Relaxed surfaces of BeSiS3 (I-42d)

Miller indices refer to the conventional cell with roughly a = 5.0 Å, c = 28.4 Å. A slab's termination, or an adsorbate's site, needn't be the most stable one. Unless it was free, the lattice is the bulk crystal's, which may come from another functional.

A (103) slab (24 Be, 72 S and 24 Si atoms), relaxed in r2SCAN+rVV10 with the first 46 atoms held:
120
Lattice="10.0603 0 0 -2.5151 16.025 0 0 0 27.0481" pbc="T T F"
S 3.798 4.611 11.313
S 8.828 4.611 11.313
S 1.236 9.946 11.305
S 6.266 9.946 11.305
S -1.232 15.282 11.298
S 3.798 15.282 11.298
Be 2.515 13.657 11.86
Be 7.545 13.657 11.86
S 3.773 1.352 12.396
S 8.803 1.352 12.396
S 1.254 6.664 12.433
S 6.284 6.664 12.433
S -1.254 12.021 12.441
S 3.776 12.021 12.441
Be 0 5.052 12.969
Be 5.03 5.052 12.969
Si 2.515 10.382 12.963
Si 7.545 10.382 12.963
Si 0 15.747 12.976
Si 5.03 15.747 12.976
S 1.232 3.43 13.525
S 6.262 3.43 13.525
S -1.236 8.762 13.524
S 3.794 8.762 13.524
S 1.232 14.094 13.523
S 6.262 14.094 13.523
Si 0 1.777 14.073
Si 5.03 1.777 14.073
Si 2.515 7.142 14.085
Si 7.545 7.142 14.085
Be 0 12.472 14.079
Be 5.03 12.472 14.079
S 3.776 5.503 14.607
S 8.807 5.503 14.607
S 1.254 10.861 14.615
S 6.284 10.861 14.615
S 1.258 0.147 14.653
S 6.288 0.147 14.653
Be 2.515 3.868 15.188
Be 7.545 3.868 15.188
S 1.236 7.578 15.743
S 6.266 7.578 15.743
S -1.232 12.914 15.735
S 3.798 12.914 15.735
S 3.798 2.242 15.75
S 8.828 2.242 15.75
S 1.287 1.517 6.828
S 6.356 1.547 6.803
S 1.222 12.516 6.752
Be 5.377 0.102 7.837
S 3.763 3.751 7.881
S 8.8 3.752 7.897
Be 0.243 0.226 7.962
S 1.117 9.017 8.012
S 6.176 9.003 7.989
S 3.859 14.345 7.997
S -1.282 14.402 7.963
Si 2.366 12.739 8.347
Si 2.482 2.109 8.426
Si 7.482 2.134 8.434
S -1.307 11.046 8.734
Si 7.81 12.856 8.944
S 6.253 5.785 9.049
Be 5.227 7.543 8.967
Be 0.228 7.551 8.995
S 3.715 11.136 8.984
S 3.736 0.452 9.06
S 1.231 5.781 9.061
S 8.717 0.497 9.169
Si 2.423 9.562 9.539
Si -0.03 4.132 9.605
Si 4.987 4.138 9.598
Si 7.419 9.481 9.566
Be 5.004 14.863 9.631
Be 0.111 14.836 9.697
S 3.652 7.86 10.143
S 1.292 2.55 10.182
S 6.294 2.565 10.185
S 8.693 7.85 10.177
S 6.24 13.179 10.236
S 1.3 13.254 10.195
Be 2.504 6.2 10.755
Be 7.515 6.185 10.758
Be 2.49 11.339 16.284
Be 7.529 11.325 16.299
S 1.208 4.346 16.811
S 6.33 4.271 16.854
S -1.381 9.666 16.908
S 3.665 9.671 16.869
S 1.296 14.974 16.868
S 6.29 14.96 16.861
Be -0.027 2.662 17.416
Be 5.142 2.688 17.352
Si -0.029 13.394 17.44
Si 2.387 8.044 17.482
Si 7.453 7.962 17.511
Si 4.985 13.384 17.453
S 1.173 1.002 17.875
S 6.249 1.048 17.991
S 1.231 11.743 17.991
S 6.253 11.739 17.996
Si 2.778 4.668 18.103
S 8.746 6.389 18.066
Be 0.199 9.988 18.077
Be 5.256 9.968 18.057
S 3.719 6.477 18.316
Si 2.481 15.415 18.626
Si 7.482 15.39 18.609
Si 7.396 4.785 18.702
S 6.146 8.502 19.038
Be 2.757 1.273 19.086
S 3.746 3.122 19.085
S 8.89 3.179 19.051
S 1.145 8.529 19.058
S -1.261 13.772 19.147
Be 7.893 1.398 19.211
S 3.764 13.774 19.171
S 1.285 16.008 20.223
S 6.358 15.977 20.243
S 6.253 5.007 20.297

A (103) slab (24 Be, 72 S and 24 Si atoms), relaxed in r2SCAN+rVV10:
120
Lattice="5.0302 0 0 0 32.0499 0 0 0 27.0481" pbc="T T F"
S 1.325 1.466 6.774
S 3.828 17.539 6.763
S 1.175 12.567 6.877
S 3.775 3.716 7.816
S 1.256 19.763 7.829
Be 0.31 0.157 7.911
Be 2.834 16.145 7.853
S 1.119 9.021 8.011
S 3.64 25.065 8.047
S 1.29 30.36 8.023
S 3.832 14.357 8.073
Si 2.475 2.11 8.384
Si 5.003 18.102 8.371
Si 2.381 12.785 8.487
Si 0.021 28.814 8.778
S 1.206 27.1 8.899
S 1.212 5.79 8.989
Be 0.187 7.579 8.977
S 3.704 11.127 8.972
S 3.744 21.806 9.017
Be 2.723 23.548 8.984
S 3.706 0.444 9.093
S 1.217 16.482 9.076
Si 5 4.143 9.532
Si 2.486 20.119 9.534
Si 2.391 9.578 9.554
Si 4.917 25.499 9.62
Be 0.045 14.815 9.701
Be 2.547 30.867 9.721
S 1.27 2.538 10.116
S 3.817 18.575 10.127
S 3.633 7.864 10.156
S 1.148 23.86 10.188
S 1.287 13.261 10.279
S 3.752 29.276 10.358
Be 2.49 6.206 10.69
Be 4.996 22.155 10.745
S 3.786 4.582 11.231
S 1.297 20.602 11.25
S 1.217 9.969 11.337
S 3.814 15.301 11.332
S 3.748 26.03 11.334
S 1.285 31.309 11.349
Be 2.525 13.693 11.905
Be 0.028 29.697 12.022
S 3.78 1.339 12.374
S 1.238 6.64 12.38
S 1.28 17.362 12.376
S 3.764 22.662 12.404
S 3.787 12.042 12.474
S 1.255 28.056 12.507
Be 5.018 5.048 12.889
Be 2.517 21.037 12.936
Si 2.501 10.425 12.963
Si 0.016 15.758 12.998
Si 5.019 26.39 13.022
Si 2.534 31.782 13.014
S 1.229 3.405 13.422
S 3.782 8.769 13.522
S 3.762 19.431 13.462
S 1.267 24.781 13.527
S 1.247 14.118 13.586
S 3.744 30.145 13.626
Si 0.019 1.767 14.034
Si 2.504 7.159 14.027
Be 0.002 12.512 14.112
Si 2.531 17.791 14.05
Si 5.016 23.124 14.086
Be 2.503 28.501 14.159
S 3.77 5.494 14.541
S 1.249 10.887 14.644
S 1.272 21.507 14.574
S 1.265 0.16 14.674
S 3.795 16.187 14.672
S 3.753 26.909 14.669
Be 2.543 3.852 15.026
Be 0.01 19.856 15.143
S 3.8 2.241 15.699
S 1.233 7.519 15.714
S 1.299 18.248 15.716
S 3.732 23.58 15.711
S 3.812 12.947 15.798
S 1.27 28.968 15.817
Be 2.481 11.394 16.303
Be 5.005 27.343 16.358
S 1.237 4.273 16.69
S 3.802 20.288 16.769
S 3.663 9.689 16.86
S 1.302 14.975 16.921
S 1.118 25.685 16.893
S 3.785 31.011 16.932
Be 0.031 2.682 17.327
Be 2.56 18.734 17.347
Si 2.402 8.05 17.428
Si 5.002 13.43 17.514
Si 4.906 23.971 17.494
Si 2.485 29.406 17.516
S 1.191 1.055 17.955
S 1.229 11.743 18.031
S 3.733 17.067 17.972
S 3.721 6.45 18.149
Be 0.207 10.002 18.064
S 1.189 22.422 18.076
Be 2.702 25.97 18.071
S 3.727 27.759 18.06
Si 2.537 4.735 18.271
Si 4.896 20.765 18.561
Si 2.488 15.447 18.678
Si 4.99 31.44 18.664
S 3.805 3.189 19.025
S 1.125 8.484 19.001
S 1.317 19.192 18.975
S 3.635 24.528 19.037
Be 2.825 1.343 19.137
S 3.771 13.786 19.219
Be 0.319 17.405 19.195
S 1.26 29.833 19.232
S 3.691 20.983 20.171
S 3.84 0.034 20.274
S 1.313 16.011 20.285

A (103) slab (24 Be, 72 S and 24 Si atoms), relaxed in r2SCAN+rVV10:
120
Lattice="5.0302 0 0 0 32.0499 0 0 0 27.0481" pbc="T T F"
S 1.323 1.464 6.775
S 3.822 17.548 6.771
S 1.204 12.492 6.87
S 3.774 3.714 7.815
S 1.253 19.771 7.836
Be 0.309 0.152 7.912
Be 2.829 16.155 7.864
S 1.131 9.018 8.009
S 1.29 30.359 8.029
S 3.822 14.366 8.058
S 3.645 25.071 8.054
Si 2.474 2.106 8.383
Si 4.999 18.112 8.377
Si 2.393 12.776 8.485
Si 0.012 28.805 8.761
S 1.214 27.103 8.93
S 1.214 5.787 8.985
Be 0.193 7.577 8.974
S 3.718 11.125 8.983
S 3.743 21.811 9.024
Be 2.723 23.555 8.991
S 3.705 0.442 9.094
S 1.209 16.488 9.081
Si 5 4.14 9.529
Si 2.484 20.127 9.541
Si 2.399 9.575 9.555
Si 4.919 25.505 9.629
Be 0.037 14.816 9.691
Be 2.545 30.865 9.723
S 1.271 2.537 10.116
S 3.813 18.58 10.134
S 3.639 7.86 10.153
S 1.148 23.862 10.195
S 1.285 13.263 10.266
S 3.749 29.272 10.35
Be 2.491 6.202 10.687
Be 4.996 22.16 10.751
S 3.786 4.58 11.228
S 1.218 9.969 11.331
S 3.811 15.302 11.327
S 1.295 20.605 11.257
S 3.746 26.026 11.344
S 1.282 31.308 11.348
Be 2.522 13.694 11.896
Be 0.026 29.694 12.015
S 3.778 1.339 12.374
S 1.238 6.639 12.374
S 1.277 17.365 12.378
S 3.763 22.663 12.411
S 3.785 12.043 12.467
S 1.254 28.055 12.511
Be 5.018 5.047 12.887
Be 2.516 21.039 12.943
Si 2.502 10.423 12.958
Si 0.013 15.759 12.994
Si 5.019 26.391 13.027
Si 2.53 31.782 13.013
S 1.227 3.406 13.427
S 3.782 8.768 13.514
S 3.759 19.432 13.471
S 1.267 24.781 13.534
S 1.244 14.117 13.577
S 3.743 30.144 13.621
Si 0.015 1.768 14.035
Si 2.504 7.158 14.021
Be 0.001 12.51 14.105
Si 2.528 17.791 14.054
Si 5.017 23.126 14.09
Be 2.503 28.502 14.161
S 3.769 5.494 14.537
S 1.248 10.886 14.637
S 1.27 21.506 14.581
S 1.262 0.161 14.674
S 3.792 16.184 14.67
S 3.753 26.91 14.675
Be 2.541 3.855 15.033
Be 0.007 19.855 15.152
S 3.797 2.241 15.7
S 1.231 7.523 15.704
S 1.296 18.248 15.721
S 3.733 23.58 15.717
S 3.81 12.944 15.791
S 1.271 28.97 15.82
Be 2.481 11.389 16.297
Be 5.007 27.348 16.361
S 1.234 4.277 16.698
S 3.8 20.286 16.782
S 3.664 9.687 16.853
S 1.298 14.97 16.914
S 1.123 25.69 16.895
S 3.786 31.012 16.932
Be 0.03 2.684 17.325
Si 2.404 8.044 17.419
Be 2.552 18.733 17.357
Si 4.999 13.422 17.507
Si 4.915 23.975 17.493
Si 2.485 29.409 17.519
S 1.19 1.057 17.954
S 1.228 11.738 18.024
S 3.724 17.062 17.967
S 3.729 6.446 18.118
Be 0.208 9.994 18.057
S 1.203 22.425 18.065
Be 2.708 25.973 18.074
S 3.729 27.762 18.063
Si 2.527 4.744 18.288
Si 4.908 20.774 18.563
Si 2.484 15.438 18.671
Si 4.989 31.443 18.665
S 3.805 3.19 19.02
S 1.13 8.479 18.994
S 1.307 19.183 18.99
S 3.646 24.531 19.039
Be 2.824 1.348 19.137
S 3.768 13.779 19.212
Be 0.314 17.394 19.184
S 1.259 29.835 19.233
S 3.719 21.058 20.179
S 3.838 0.036 20.273
S 1.307 16.001 20.277

A (103) slab (12 Be, 36 S and 12 Si atoms), relaxed in r2SCAN+rVV10 with the first 20 atoms held:
60
Lattice="5.0302 0 0 -2.5151 16.025 0 0 0 26.4975" pbc="T T F"
S 3.773 1.352 11.298
S 1.254 6.664 11.335
S -1.254 12.021 11.343
Be 0 5.052 11.871
Si 2.515 10.382 11.865
Si 0 15.747 11.878
S 1.232 3.43 12.427
S -1.236 8.762 12.426
S 1.232 14.094 12.425
Si 0 1.777 12.975
Si 2.515 7.142 12.987
Be 0 12.472 12.981
S 3.776 5.503 13.509
S 1.254 10.861 13.517
S 1.258 0.147 13.555
Be 2.515 3.868 14.09
S 1.236 7.578 14.645
S -1.232 12.914 14.638
S 3.798 2.242 14.653
Be 2.515 11.288 15.2
S 3.784 3.753 6.816
S -1.173 14.236 6.803
S 1.154 8.959 6.894
S 3.601 0.358 7.571
S -1.316 10.987 7.688
Si 2.841 12.851 7.847
Be 0.217 7.529 7.903
Si 2.937 2.219 8.024
S 1.292 5.798 7.961
Si 0 4.201 8.505
Si 2.388 9.463 8.491
Be -0.036 14.903 8.479
S 1.104 2.44 9.039
S 3.679 7.841 9.096
S 1.271 13.232 9.13
Be 2.504 6.203 9.714
S 3.801 4.61 10.189
S 1.227 9.988 10.183
S -1.227 15.275 10.174
Be 2.541 13.674 10.854
S 1.308 4.298 15.716
S 1.29 14.977 15.741
S -1.278 9.659 15.781
Be 0.061 2.736 16.297
Si 2.53 7.988 16.314
Si -0.008 13.402 16.362
S 1.221 1.056 16.814
S 1.212 11.723 16.848
S 3.792 6.409 16.917
Si 2.444 4.782 17.505
Be -0.108 10.175 17.502
Si 2.496 15.434 17.496
S 3.837 3.162 17.914
S 1.204 8.492 17.933
Be 2.838 1.369 18.045
S -1.266 13.79 18.04
Be 2.592 9.599 18.793
S 1.285 5.122 19.112
S 1.32 15.991 19.105
S -0.929 10.521 19.317

A (101) slab (12 Be, 36 S and 12 Si atoms), relaxed in r2SCAN+rVV10 with the first 31 atoms held:
60
Lattice="5.0302 0 0 -2.5151 14.3595 0 0 0 29.7941" pbc="T T F"
S 1.254 12.552 11.382
Be 0 6.519 11.611
S 1.283 0.491 11.812
Si 2.515 8.852 12.026
S 3.773 2.823 12.209
S 1.232 5.148 12.641
Be 2.515 13.478 12.849
S -1.254 7.454 13.029
Si 2.515 1.452 13.264
S 1.236 9.778 13.469
Si 0 3.746 13.673
S -1.254 12.102 13.908
Be 2.515 6.078 14.088
S 3.747 0.049 14.296
S 1.258 2.375 14.728
Si 2.515 10.705 14.911
S 3.798 4.706 15.125
Be 0 13.038 15.326
S 1.254 7.005 15.555
S -1.236 9.338 15.945
S 1.254 11.671 16.334
Be 0 5.638 16.564
S -1.232 13.97 16.765
Si 2.515 7.971 16.979
S 3.773 1.942 17.162
S 1.232 4.267 17.593
Be 2.515 12.597 17.802
S 3.776 6.573 17.982
Si 2.515 0.571 18.217
S 1.236 8.897 18.421
Si 0 2.865 18.625
S 1.316 1.3 6.843
S 3.78 3.728 7.153
S 1.203 6.129 7.704
Si 2.498 2.348 8.199
Be 0.315 0.291 8.288
S 1.285 10.694 8.424
Si 0.041 4.651 8.604
S -1.222 12.965 8.962
S 3.717 0.957 9.341
Be 2.23 6.537 9.391
S 1.267 3.27 9.715
Si 2.417 11.55 9.866
S 3.844 5.557 10.166
Be 0.03 13.891 10.373
S 1.217 7.883 10.615
S -1.277 10.172 10.925
S -1.341 11.231 18.855
Be 2.549 5.156 18.954
S 1.252 13.56 19.29
S 1.261 1.497 19.71
Si 2.41 9.858 19.932
Be 0.223 11.91 19.896
S 3.781 3.804 20.098
S 1.366 6.078 20.429
S -1.284 8.598 21.056
Be -0.227 5.162 21.235
S 1.165 10.834 21.278
Si 2.631 7.005 21.892
S 3.966 5.793 22.94

A (102) slab (20 Be, 60 S and 20 Si atoms), relaxed in r2SCAN+rVV10 with the first 46 atoms held:
100
Lattice="5.0302 0 0 0 30.0114 0 0 0 27.9171" pbc="T T F"
S 3.798 3.449 11.579
S 3.776 10.945 11.599
Si 0 14.709 11.577
S 3.747 18.457 11.572
Si 0 22.212 11.577
S 3.769 25.967 11.551
S 1.261 20.668 12.335
S 1.254 5.645 12.383
Si 2.515 9.401 12.358
S 1.232 13.155 12.363
Si 2.515 16.904 12.358
S 1.283 28.164 12.356
S 3.773 0.386 13.132
Be 0 4.13 13.152
S 3.794 7.882 13.152
Be 0 11.633 13.152
S 3.773 15.378 13.172
Be 0 19.136 13.152
S 3.751 22.888 13.152
Be 0 26.639 13.152
S 1.232 2.609 13.941
Si 2.515 6.363 13.946
S 1.254 10.119 13.921
S 1.283 17.612 13.948
Si 2.515 28.871 13.946
S 1.261 25.107 13.969
Si 0 1.055 14.727
S 3.776 4.819 14.705
S 3.798 12.315 14.725
Si 0 23.564 14.727
S 3.747 27.318 14.732
S 3.769 19.808 14.753
Be 2.515 3.287 15.522
S 1.236 7.039 15.522
Be 2.515 10.79 15.522
S 1.258 14.549 15.501
Be 2.515 18.293 15.522
S 1.279 22.045 15.522
Be 2.515 25.796 15.522
S 1.258 29.54 15.542
S 3.798 1.763 16.318
S 3.776 9.259 16.338
Si 0 13.023 16.316
S 3.747 16.771 16.311
Si 0 20.526 16.316
S 3.769 24.281 16.29
S 3.961 12.524 6.834
S 1.32 29.754 7.568
S 1.137 7.278 7.656
Si 2.661 11.165 7.716
S 3.735 9.423 8.197
S 3.776 2.092 8.312
Be 4.805 12.884 8.618
Be 0.201 5.984 8.849
Be 0.307 28.579 8.849
Si 2.47 0.574 9.089
Si 2.396 8.001 9.138
S 1.229 4.265 9.171
S 1.315 26.773 9.168
S 1.363 11.838 9.268
Si 4.99 2.726 9.965
S 3.658 6.471 9.983
S 3.782 14.021 9.966
S 3.799 21.507 10.04
S 3.713 29.033 9.991
Si 0.07 25.29 10.081
S 1.309 23.693 10.645
S 1.262 16.233 10.728
S 1.279 1.239 10.758
Be 2.48 4.917 10.824
S 1.231 8.771 10.758
Be 2.545 27.5 10.81
Be 2.552 12.506 10.883
Be 2.811 20.213 11.181
S 1.294 3.933 17.074
S 1.275 11.492 17.116
S 1.337 18.987 17.058
S 1.346 26.504 17.105
Si 2.486 7.691 17.189
Si 2.5 15.216 17.176
Be 0.288 9.748 17.498
Be 0.334 17.246 17.473
Be 4.77 25.414 17.726
Be 0.055 2.464 17.871
S 3.786 13.657 17.937
S 3.916 21.155 17.891
S 3.804 28.677 17.924
S 3.773 6.204 17.981
S 1.228 0.887 18.666
Si 2.437 4.673 18.749
S 1.241 8.468 18.659
S 1.333 15.988 18.704
Si 2.58 27.138 18.8
S 3.834 3.138 19.418
S 3.727 25.521 19.44
Si 0.009 29.345 19.572
Be 2.856 1.367 19.818
S 1.257 5.232 20.299
S 1.284 27.806 20.374
S 3.858 0.141 21.081

A (100) slab (20 Be, 60 S and 20 Si atoms), relaxed in r2SCAN+rVV10 with the first 52 atoms held:
100
Lattice="5.0302 0 0 0 28.275 0 0 0 28.8068" pbc="T T F"
S 1.283 1.169 11.908
S 3.773 3.534 11.89
S 1.232 5.899 11.908
S 3.776 8.238 11.886
S 1.236 10.603 11.912
S 3.776 12.968 11.937
S 1.232 15.307 11.916
S 3.773 17.672 11.933
S 1.283 20.037 11.916
S 3.769 22.376 11.937
S 1.279 24.741 11.912
S 3.769 27.106 11.886
Be 0 0 13.169
Si 2.515 2.37 13.169
Si 0 4.699 13.169
Be 2.515 7.069 13.169
Si 2.515 11.768 13.169
Be 0 14.138 13.169
Be 2.515 21.206 13.169
Si 0 23.576 13.169
S 3.747 1.169 14.431
S 1.258 3.534 14.449
S 3.798 5.899 14.431
S 3.794 10.603 14.427
S 1.254 12.968 14.402
S 3.798 15.307 14.423
S 1.258 17.672 14.405
S 3.747 20.037 14.423
S 1.261 22.376 14.402
S 3.751 24.741 14.427
S 1.254 8.238 14.452
S 1.261 27.106 14.452
Be 2.515 0 15.684
Be 0 7.069 15.684
Si 2.515 9.438 15.684
Be 2.515 14.138 15.684
Si 0 16.507 15.684
Si 2.515 18.837 15.684
Be 0 21.206 15.684
Si 0 25.905 15.684
S 1.283 1.169 16.938
S 3.773 3.534 16.92
S 1.232 5.899 16.938
S 3.776 8.238 16.917
S 1.236 10.603 16.942
S 1.232 15.307 16.946
S 1.283 20.037 16.946
S 1.279 24.741 16.942
S 3.769 27.106 16.917
S 3.776 12.968 16.967
S 3.773 17.672 16.964
S 3.769 22.376 16.967
S 3.773 3.534 6.756
S 1.304 1.097 6.875
S 1.211 5.971 6.875
Si 2.487 2.366 8.029
Si 0.028 4.703 8.029
Be 0.309 0.355 8.478
Be 2.206 6.714 8.478
S 3.7 10.622 9.332
S 1.258 17.672 9.317
S 3.845 24.722 9.332
S 3.711 1.196 9.393
S 1.258 3.534 9.363
S 3.834 5.873 9.393
S 1.218 8.252 9.429
S 3.867 15.222 9.4
S 3.679 20.122 9.4
S 1.297 27.091 9.429
Si 2.589 9.49 10.584
Si 5.006 16.505 10.578
Si 2.539 18.839 10.578
Si 4.956 25.853 10.584
Be 5 7.095 10.658
Be 2.545 28.248 10.658
Be 2.81 14.498 10.939
Be 4.735 20.846 10.939
Be 0.262 13.824 17.914
Be 2.253 21.52 17.914
Be 4.986 0.059 18.115
Be 2.559 7.01 18.115
Si 2.498 2.379 18.201
Si 0.018 4.69 18.201
Si 2.455 11.811 18.234
Si 0.06 23.532 18.234
S 1.373 8.177 19.411
S 1.239 13 19.432
S 1.276 22.344 19.432
S 1.142 27.167 19.411
S 3.753 1.195 19.483
S 1.258 3.534 19.521
S 3.792 5.874 19.483
S 3.783 10.75 19.575
S 3.763 24.594 19.575
Be 4.815 7.406 20.37
Be 2.73 27.938 20.37
Si 2.671 9.33 20.66
Si 4.874 26.014 20.66
S 3.965 8.318 21.938
S 3.58 27.026 21.938
